Relaxed point defects in In2GeSe4 (C2/m)

Each is one defect in a periodic cell, named by the atoms that it adds and removes. Nearby atoms may have rearranged, and its site needn't be the most stable one. Unless it was free, the lattice is the bulk crystal's, which may come from another functional.

Pd in place of one Ge atom (Ge7In16PdSe32, atomic moments summing to 1.6 μB), relaxed in r2SCAN+rVV10:
56
Lattice="2.8281 7.9862 -6.1692 2.8281 -7.9862 -6.1692 -11.341 0 -6.1151" pbc="T T T"
In -2.625 0.003 -16.709
Se -5.213 -0.007 -15.797
In -4.498 -1.99 -14.106
In -4.497 1.98 -14.111
Se -6.598 -6.086 -12.357
Se -6.578 -2.025 -12.392
Se 0.48 -0.001 -12.394
Se -6.574 2.023 -12.39
Se -6.6 6.083 -12.36
Ge -1.447 -1.997 -12.327
Ge -8.511 0 -12.284
Se -3.443 0.002 -12.267
Ge -1.444 2.001 -12.33
Ge -8.508 4 -12.285
Se -3.429 -4.038 -12.236
Se -3.429 4.042 -12.234
In 1.632 -1.993 -10.569
In 1.634 1.999 -10.567
In -5.505 -3.979 -10.53
In -5.486 0.001 -10.512
In -5.504 3.984 -10.527
Se -0.948 -5.984 -9.584
Se -8.075 -3.991 -9.56
Se -0.954 -2 -9.568
Se -8.05 -0.004 -9.559
Se -0.952 1.992 -9.569
Se -8.074 3.982 -9.559
Se -0.949 5.974 -9.583
Se -4.732 -5.973 -8.87
Se 2.394 -3.981 -8.894
Se -4.73 -1.994 -8.884
Se 2.371 0.004 -8.893
Se -4.727 1.998 -8.885
Se 2.395 3.99 -8.893
Se -4.734 5.983 -8.869
In -0.177 -3.985 -7.925
In -7.315 -2.001 -7.885
In -0.195 -0.003 -7.941
In -7.312 1.994 -7.883
In -0.175 3.978 -7.923
Se -2.253 -4.043 -6.219
Ge 2.829 -4 -6.169
Se -2.239 -0.002 -6.186
Se -2.252 4.038 -6.216
Se 0.918 -6.083 -6.092
Ge -4.238 -2.002 -6.124
Se 0.893 -2.024 -6.062
Pd -11.339 0 -6.115
Se -6.163 0.001 -6.059
Ge -4.233 1.998 -6.127
Se 0.896 2.025 -6.062
Se 0.916 6.086 -6.095
In -1.184 -1.982 -4.342
In -1.183 1.99 -4.346
Se -0.469 0.004 -2.657
In -3.056 -0.003 -1.743

Pd in place of one Ge atom (Ge7In16PdSe32, charge +2), relaxed in r2SCAN+rVV10:
56
Lattice="2.8281 7.9862 -6.1692 2.8281 -7.9862 -6.1692 -11.341 0 -6.1151" pbc="T T T"
In -2.58 0.029 -16.645
Se -5.184 0.002 -15.888
In -4.48 -1.983 -14.127
In -4.5 2.014 -14.124
Se -6.552 -2.012 -12.4
Se 0.521 -0.003 -12.385
Se -6.583 2.047 -12.387
Se -6.761 6.114 -12.447
Se -6.495 -6.016 -12.311
Ge -1.454 -2.062 -12.333
Ge -8.514 -0.013 -12.275
Se -3.481 0.023 -12.324
Ge -1.368 1.935 -12.336
Ge -8.484 4.011 -12.336
Se -3.498 4.062 -12.287
Pd -8.512 7.976 -12.274
Ge -8.539 -4.028 -12.221
Se -3.383 -4.024 -12.233
In -5.503 -3.972 -10.531
In 1.617 -2.046 -10.508
In -5.499 -0.043 -10.524
In 1.681 1.929 -10.531
In -5.443 3.93 -10.465
Se -0.976 -5.999 -9.563
Se -8.11 -3.973 -9.57
Se -0.98 -1.957 -9.58
Se -8.081 0.025 -9.57
Se -0.935 1.978 -9.561
Se -8.034 4.01 -9.594
Se -0.97 5.934 -9.597
Se -4.743 -1.997 -8.875
Se 2.397 -0.049 -8.866
Se -4.714 1.941 -8.861
Se 2.429 3.944 -8.868
Se -4.708 5.969 -8.872
Se -4.713 -5.951 -8.838
Se 2.339 -4.032 -8.843
In -0.254 -3.945 -7.985
In -7.357 -1.957 -7.909
In -0.184 0.023 -7.91
In -7.309 2.026 -7.929
In -0.179 3.954 -7.903
Se -2.306 4.003 -6.206
Se -2.183 -4.087 -6.149
Ge -4.312 -1.962 -6.094
Se -6.208 -0.025 -6.053
Se -2.207 -0.045 -6.114
Ge -4.229 2.038 -6.11
Se 0.807 5.989 -6.122
Se 1.079 -6.135 -5.996
Se 0.891 -2.068 -6.048
Se 0.863 1.99 -6.038
In -1.183 -2.036 -4.304
In -1.205 1.958 -4.306
Se -0.493 -0.022 -2.548
In -3.095 -0.051 -1.782

Pd in place of one Ge atom (Ge7In16PdSe32, charge -2), loosely relaxed in r2SCAN+rVV10:
56
Lattice="2.8281 7.9862 -6.1692 2.8281 -7.9862 -6.1692 -11.341 0 -6.1151" pbc="T T T"
In -2.645 0.001 -16.712
Se -5.212 -0.003 -15.759
In -4.48 -1.971 -14.099
In -4.473 1.96 -14.096
Se -6.578 -2.002 -12.381
Se 0.508 -0.001 -12.378
Se -6.576 1.999 -12.386
Se -6.591 6.063 -12.35
Se -6.587 -6.066 -12.344
Ge -8.511 -4 -12.283
Ge -1.448 -2.007 -12.305
Ge -8.511 -0.001 -12.281
Ge -1.446 2.009 -12.306
Ge -8.508 4 -12.288
Se -3.389 -3.997 -12.225
Se -3.378 0 -12.201
Se -3.391 4.002 -12.224
In -5.529 -4.036 -10.562
In 1.635 -2.012 -10.584
In 1.637 2.015 -10.585
In -5.531 4.035 -10.562
In -5.492 0.003 -10.512
Se -0.974 -5.996 -9.589
Se -0.982 5.989 -9.589
Se -8.095 -4.008 -9.54
Se -0.936 -2.024 -9.546
Se -8.059 -0.001 -9.549
Se -0.932 2.019 -9.545
Se -8.099 3.99 -9.542
Se -4.701 -5.992 -8.863
Se 2.419 -3.997 -8.911
Se -4.747 -2.02 -8.907
Se 2.38 0.003 -8.904
Se -4.743 2.026 -8.907
Se 2.411 4.007 -8.914
Se -4.705 5.998 -8.864
In -0.15 -4.033 -7.891
In -7.317 -2.017 -7.871
In -0.186 -0.003 -7.937
In -7.312 2.012 -7.863
In -0.155 4.035 -7.89
Se -2.306 -0.001 -6.254
Se -2.29 -4 -6.229
Se -2.293 3.996 -6.226
Se 0.909 -6.065 -6.108
Ge -4.234 -2.008 -6.148
Se 0.895 -1.999 -6.065
Se -6.19 -0.001 -6.076
Ge -4.23 2.006 -6.146
Se 0.895 1.999 -6.073
Se 0.905 6.066 -6.109
In -1.21 -1.959 -4.358
In -1.201 1.968 -4.356
Se -0.469 0.005 -2.694
In -3.037 -0.003 -1.742
Pd 0.001 0.001 0

Pd in place of one Ge atom (Ge7In16PdSe32, charge -1, atomic moments summing to 0.8 μB), loosely relaxed in r2SCAN+rVV10:
56
Lattice="2.8281 7.9862 -6.1692 2.8281 -7.9862 -6.1692 -11.341 0 -6.1151" pbc="T T T"
Pd -5.683 0 -18.45
In -2.624 0 -16.727
Se -5.209 -0.007 -15.826
In -4.498 -1.982 -14.113
In -4.496 1.967 -14.118
Se -6.578 -2.013 -12.396
Se 0.493 -0.003 -12.368
Se -6.573 2.006 -12.4
Se -6.564 -6.057 -12.343
Ge -8.511 -4.003 -12.272
Ge -1.452 -2.013 -12.315
Ge -8.51 -0.002 -12.275
Se -3.435 -0.002 -12.261
Ge -1.452 2.022 -12.315
Ge -8.509 3.999 -12.28
Se -6.559 6.047 -12.345
Se -3.39 -4.014 -12.23
Se -3.384 4.014 -12.226
In -5.514 -4.018 -10.564
In 1.624 -2.004 -10.568
In 1.622 2.011 -10.565
In -5.517 4.02 -10.567
In -5.486 0.005 -10.512
Se -0.956 -5.985 -9.582
Se -0.958 5.978 -9.581
Se -8.079 -3.997 -9.549
Se -0.943 -2.022 -9.54
Se -8.047 -0.006 -9.55
Se -0.942 2.011 -9.54
Se -8.084 3.984 -9.549
Se -4.729 -5.988 -8.86
Se 2.405 -3.988 -8.891
Se -4.737 -2.014 -8.901
Se 2.367 0.003 -8.886
Se -4.734 2.023 -8.902
Se 2.402 4 -8.891
Se -4.731 5.993 -8.859
In -0.162 -4.018 -7.874
In -7.298 -2.011 -7.872
In -0.194 -0.006 -7.928
In -7.299 2.004 -7.871
In -0.164 4.013 -7.876
Se -2.295 -4.013 -6.214
Se -2.245 0 -6.182
Se -2.289 4.01 -6.209
Se 0.88 -6.046 -6.101
Ge -4.232 -2.025 -6.126
Se -6.172 0.002 -6.075
Ge -4.229 2.014 -6.124
Se 0.885 6.051 -6.105
Se 0.898 -2.007 -6.04
Se 0.902 2.01 -6.043
In -1.19 -1.969 -4.328
In -1.185 1.98 -4.329
Se -0.473 0.004 -2.615
In -3.062 -0.002 -1.726

Pd in place of one Ge atom (Ge7In16PdSe32, charge +1, atomic moments summing to 0.8 μB), relaxed in r2SCAN+rVV10:
56
Lattice="2.8281 7.9862 -6.1692 2.8281 -7.9862 -6.1692 -11.341 0 -6.1151" pbc="T T T"
Pd -5.683 0 -18.449
In -2.597 0.001 -16.702
Se -5.213 -0.011 -15.879
In -4.509 -2.01 -14.126
In -4.515 1.994 -14.138
Se -6.582 -6.087 -12.36
Se -6.578 -2.043 -12.401
Se 0.476 -0.004 -12.384
Se -6.57 2.038 -12.398
Se -6.578 6.079 -12.362
Ge -8.512 -4.008 -12.277
Ge -1.448 -2.005 -12.326
Ge -8.51 -0.002 -12.278
Se -3.496 0 -12.321
Ge -1.448 2.011 -12.329
Ge -8.509 4.004 -12.28
Se -3.427 -4.055 -12.248
Se -3.422 4.054 -12.244
In -5.498 -3.975 -10.526
In 1.624 -1.986 -10.538
In -5.485 0.002 -10.51
In 1.622 1.995 -10.538
In -5.495 3.977 -10.525
Se -0.945 -5.979 -9.578
Se -8.083 -3.984 -9.574
Se -0.963 -1.993 -9.554
Se -8.052 -0.006 -9.567
Se -0.961 1.987 -9.553
Se -8.081 3.974 -9.573
Se -0.946 5.97 -9.579
Se -4.739 -5.973 -8.862
Se 2.401 -3.975 -8.871
Se -4.717 -1.989 -8.886
Se 2.372 0.006 -8.875
Se -4.714 1.992 -8.886
Se 2.403 3.981 -8.87
Se -4.737 5.98 -8.861
In -0.183 -3.978 -7.914
In -7.302 -1.995 -7.904
In -0.194 -0.003 -7.928
In -7.302 1.986 -7.904
In -0.18 3.974 -7.913
Se -2.257 -4.053 -6.196
Se -2.251 4.053 -6.191
Se 0.897 -6.079 -6.081
Ge -4.236 -2.016 -6.111
Se -6.153 0.003 -6.057
Se -2.182 -0.001 -6.117
Ge -4.231 2.008 -6.112
Se 0.902 6.084 -6.082
Se 0.896 -2.04 -6.04
Se 0.901 2.042 -6.04
In -1.172 -2 -4.31
In -1.173 2.009 -4.317
Se -0.472 0.007 -2.564
In -3.086 -0.005 -1.744

Pd in place of one Ge atom (Ge7In16PdSe32, charge +2), relaxed in HSE06:
56
Lattice="2.8281 7.9862 -6.1692 2.8281 -7.9862 -6.1692 -11.341 0 -6.1151" pbc="T T T"
In -2.602 0.071 -16.657
Se -5.172 0.044 -15.948
In -4.493 -1.911 -14.167
In -4.495 2.029 -14.134
Se -6.846 6.082 -12.468
Ge -1.451 -2.12 -12.37
Se -6.508 -1.926 -12.391
Se 0.602 0.042 -12.36
Se -3.487 0.08 -12.358
Ge -1.275 1.914 -12.406
Se -6.592 2.084 -12.4
Se -6.37 -5.851 -12.295
Se -3.529 4.077 -12.309
Pd -8.513 7.971 -12.276
Ge -8.541 -4.026 -12.182
Se -3.31 -3.954 -12.228
In -5.448 -3.922 -10.531
In 1.621 -2.104 -10.456
In -5.467 -0.041 -10.518
In 1.719 1.919 -10.534
In -5.425 3.956 -10.453
Se -0.951 -6.03 -9.554
Se -8.07 -3.958 -9.573
Se -0.936 -1.987 -9.587
Se -8.048 0.05 -9.575
Se -0.927 1.954 -9.575
Se -8.002 4.065 -9.612
Se -0.969 5.918 -9.597
Se -4.757 -1.974 -8.861
Se 2.364 -0.076 -8.862
Se 2.387 3.931 -8.864
Se -4.732 6.003 -8.882
Se -4.711 -5.932 -8.837
Se 2.317 -4.084 -8.825
Se -4.751 1.965 -8.848
In -0.261 -3.981 -7.985
In -7.31 2.082 -7.981
In -7.403 -1.948 -7.903
In -0.218 0.019 -7.919
In -0.236 3.904 -7.909
Ge 2.857 4.003 -6.262
Ge 2.825 -0.012 -6.159
Se -2.377 3.937 -6.214
Se -2.152 -4.101 -6.126
Se -6.29 -0.069 -6.078
Se -2.201 -0.099 -6.079
Ge -4.234 2.099 -6.067
Se 0.681 5.824 -6.141
Se 1.16 -6.112 -5.967
Se 0.904 -2.097 -6.039
Ge -4.407 -1.934 -6.027
Se 0.819 1.909 -6.048
In -1.187 -2.051 -4.3
In -1.192 1.888 -4.267
Se -0.507 -0.066 -2.491
In -3.075 -0.088 -1.769

Pd in place of one Ge atom (Ge7In16PdSe32, charge +1, atomic moments summing to 0.8 μB), relaxed in HSE06:
56
Lattice="2.8281 7.9862 -6.1692 2.8281 -7.9862 -6.1692 -11.341 0 -6.1151" pbc="T T T"
Pd -5.684 -0.001 -18.45
In -2.604 0.001 -16.698
Se -5.203 -0.012 -15.888
In -4.524 1.983 -14.151
In -4.519 -2.002 -14.139
Se -6.577 -6.089 -12.356
Se -6.567 -2.047 -12.398
Se 0.481 -0.004 -12.393
Se -6.56 2.043 -12.395
Se -6.572 6.081 -12.357
Se -3.434 -4.051 -12.251
Ge -8.513 -4.008 -12.278
Ge -1.434 -2.003 -12.34
Ge -8.509 -0.002 -12.278
Se -3.502 -0.002 -12.325
Ge -1.435 2.009 -12.343
Ge -8.508 4.005 -12.279
Se -3.428 4.049 -12.246
In -5.485 -3.982 -10.518
In 1.637 -1.992 -10.542
In -5.466 0.001 -10.498
In 1.635 2.001 -10.542
In -5.482 3.985 -10.515
Se -0.925 -5.983 -9.588
Se -8.057 -3.982 -9.576
Se -0.937 -2 -9.565
Se -8.018 -0.007 -9.566
Se -0.935 1.993 -9.566
Se -8.056 3.97 -9.576
Se -0.924 5.972 -9.586
Se -4.76 -5.976 -8.854
Se 2.377 -3.972 -8.866
Se -4.744 -1.996 -8.874
Se 2.34 0.006 -8.876
Se -4.742 2 -8.874
Se 2.378 3.982 -8.866
Se -4.757 5.984 -8.852
In -0.196 -3.986 -7.925
In -7.316 -2.002 -7.899
In -0.212 -0.002 -7.942
In -7.317 1.99 -7.899
In -0.194 3.979 -7.922
Se -2.25 -4.047 -6.193
Se -2.245 4.047 -6.188
Se 0.892 -6.081 -6.086
Ge -4.25 -2.012 -6.096
Se -2.175 0.001 -6.114
Ge -4.246 2.004 -6.098
Se 0.897 6.086 -6.087
Se 0.884 -2.044 -6.046
Se -6.161 0.003 -6.048
Se 0.891 2.045 -6.042
In -1.161 -1.987 -4.296
In -1.163 2 -4.304
Se -0.482 0.009 -2.556
In -3.079 -0.004 -1.747

Pd in place of one Ge atom (Ge7In16PdSe32, atomic moments summing to 1.6 μB), relaxed in HSE06:
56
Lattice="2.8281 7.9862 -6.1692 2.8281 -7.9862 -6.1692 -11.341 0 -6.1151" pbc="T T T"
In -2.627 0.004 -16.705
Se -5.205 -0.007 -15.804
In -4.506 -1.988 -14.114
In -4.506 1.976 -14.118
Se -6.592 -6.09 -12.354
Se -6.568 -2.028 -12.388
Se 0.482 -0.001 -12.405
Se -6.565 2.027 -12.388
Se -6.593 6.086 -12.356
Ge -1.439 -1.995 -12.334
Ge -8.512 0 -12.284
Se -3.448 0.001 -12.27
Ge -1.436 1.998 -12.336
Ge -8.508 4.003 -12.285
Se -3.438 -4.037 -12.241
Se -3.438 4.04 -12.238
In 1.643 -1.992 -10.574
In 1.644 2 -10.573
In -5.491 -3.985 -10.522
In -5.47 0.002 -10.503
In -5.49 3.991 -10.519
Se -0.928 -5.991 -9.591
Se -8.05 -3.987 -9.561
Se -0.928 -2.005 -9.577
Se -8.02 -0.005 -9.56
Se -0.927 1.995 -9.578
Se -8.05 3.975 -9.561
Se -0.929 5.978 -9.59
Se -4.752 -5.979 -8.863
Se 2.37 -3.976 -8.892
Se -4.755 -1.996 -8.875
Se 2.34 0.005 -8.892
Se -4.753 2.003 -8.876
Se 2.369 3.986 -8.892
Se -4.753 5.99 -8.862
In -0.191 -3.992 -7.934
In -7.325 -2 -7.88
In -0.211 -0.003 -7.95
In -7.324 1.992 -7.879
In -0.19 3.984 -7.931
Se -2.244 -4.04 -6.215
Ge 2.829 -4.004 -6.168
Se -2.234 -0.001 -6.183
Se -2.243 4.036 -6.212
Se 0.912 -6.087 -6.098
Ge -4.246 -1.998 -6.117
Se 0.884 -2.027 -6.065
Pd -11.338 0 -6.115
Ge -4.24 1.994 -6.119
Se 0.887 2.027 -6.065
Se 0.911 6.09 -6.1
Se -6.164 0.001 -6.049
In -1.175 -1.977 -4.335
In -1.175 1.987 -4.339
Se -0.476 0.006 -2.65
In -3.054 -0.004 -1.747

Pd in place of one Ge atom (Ge7In16PdSe32, charge -1, atomic moments summing to 0.9 μB), relaxed in HSE06:
56
Lattice="2.8281 7.9862 -6.1692 2.8281 -7.9862 -6.1692 -11.341 0 -6.1151" pbc="T T T"
In -2.644 0.001 -16.731
Se -5.214 -0.009 -15.826
In -4.504 -1.976 -14.126
In -4.502 1.957 -14.129
Se -6.567 -2.014 -12.396
Se 0.5 -0.005 -12.378
Se -6.562 2.008 -12.399
Se -6.537 -6.027 -12.338
Ge -8.513 -4.004 -12.275
Ge -1.447 -2.011 -12.328
Ge -8.51 -0.002 -12.277
Se -3.44 -0.003 -12.26
Ge -1.444 2.02 -12.328
Ge -8.511 4.001 -12.279
Se -6.523 6.012 -12.338
Pd -8.511 7.986 -12.282
Se -3.387 -4.004 -12.225
Se -3.378 4.001 -12.22
In -5.498 -4.022 -10.557
In 1.622 -2.008 -10.573
In 1.617 2.015 -10.57
In -5.498 4.025 -10.558
In -5.469 0.004 -10.5
Se -0.936 -5.999 -9.585
Se -8.053 -3.992 -9.551
Se -8.059 3.976 -9.551
Se -0.937 5.985 -9.583
Se -0.925 -2.029 -9.548
Se -8.014 -0.007 -9.548
Se -0.925 2.018 -9.549
Se -4.747 -5.99 -8.859
Se 2.379 -3.979 -8.891
Se -4.752 -2.019 -8.892
Se 2.336 0.005 -8.894
Se -4.753 2.028 -8.893
Se 2.374 3.991 -8.891
Se -4.748 5.998 -8.857
In -0.18 -4.027 -7.883
In -7.295 -2.015 -7.87
In -0.208 -0.005 -7.941
In -7.299 2.006 -7.867
In -0.181 4.021 -7.883
Se -2.3 -4.001 -6.22
Se -2.236 0.002 -6.18
Se -2.292 4.002 -6.215
Se 0.843 -6.015 -6.103
Ge -4.237 -2.023 -6.113
Se -6.179 0.004 -6.061
Ge -4.233 2.015 -6.113
Se 0.857 6.025 -6.103
Se 0.884 -2.009 -6.04
Se 0.889 2.012 -6.042
In -1.183 -1.962 -4.316
In -1.179 1.976 -4.318
Se -0.475 0.007 -2.618
In -3.042 -0.004 -1.715

Pd in place of one Ge atom (Ge7In16PdSe32, charge -2), relaxed in HSE06:
56
Lattice="2.8281 7.9862 -6.1692 2.8281 -7.9862 -6.1692 -11.341 0 -6.1151" pbc="T T T"
In -2.67 0.001 -16.713
Se -5.211 -0.006 -15.753
In -4.489 -1.958 -14.1
In -4.482 1.945 -14.098
Se -6.569 -2.001 -12.378
Se 0.519 0 -12.387
Se -6.567 1.999 -12.383
Se -6.573 -6.054 -12.332
Ge -1.444 -2.008 -12.313
Ge -8.511 -0.001 -12.281
Ge -1.441 2.01 -12.315
Ge -8.505 4.005 -12.288
Se -6.577 6.05 -12.337
Se -3.387 -3.983 -12.225
Se -3.377 0 -12.185
Se -3.389 3.986 -12.222
In -5.518 -4.047 -10.564
In 1.645 -2.014 -10.591
In 1.646 2.02 -10.59
In -5.521 4.048 -10.562
In -5.478 0.002 -10.498
Se -0.956 -6.002 -9.595
Se -0.908 -2.039 -9.556
Se -0.906 2.03 -9.557
Se -0.963 5.993 -9.595
Se -8.072 -4.011 -9.538
Se -8.03 -0.004 -9.547
Se -8.078 3.996 -9.539
Se -4.72 -5.993 -8.858
Se 2.398 -3.996 -8.914
Se -4.775 -2.032 -8.896
Se 2.351 0.004 -8.906
Se -4.771 2.039 -8.896
Se 2.391 4.01 -8.915
Se -4.725 6.001 -8.857
In -0.199 -0.002 -7.952
In -0.16 -4.049 -7.89
In -7.327 -2.022 -7.863
In -7.324 2.016 -7.86
In -0.164 4.046 -7.89
Se -2.306 -0.001 -6.268
Se -2.293 -3.986 -6.231
Ge 2.828 -4.005 -6.168
Se -2.295 3.982 -6.228
Se 0.894 -6.052 -6.117
Ge -4.241 -2.01 -6.139
Se 0.885 -1.999 -6.069
Se -6.202 0 -6.066
Ge -4.235 2.009 -6.138
Se 0.887 1.999 -6.076
Se 0.891 6.053 -6.122
In -1.201 -1.946 -4.356
In -1.192 1.956 -4.352
Se -0.47 0.004 -2.7
In -3.012 -0.003 -1.739
Pd 0.001 0 0
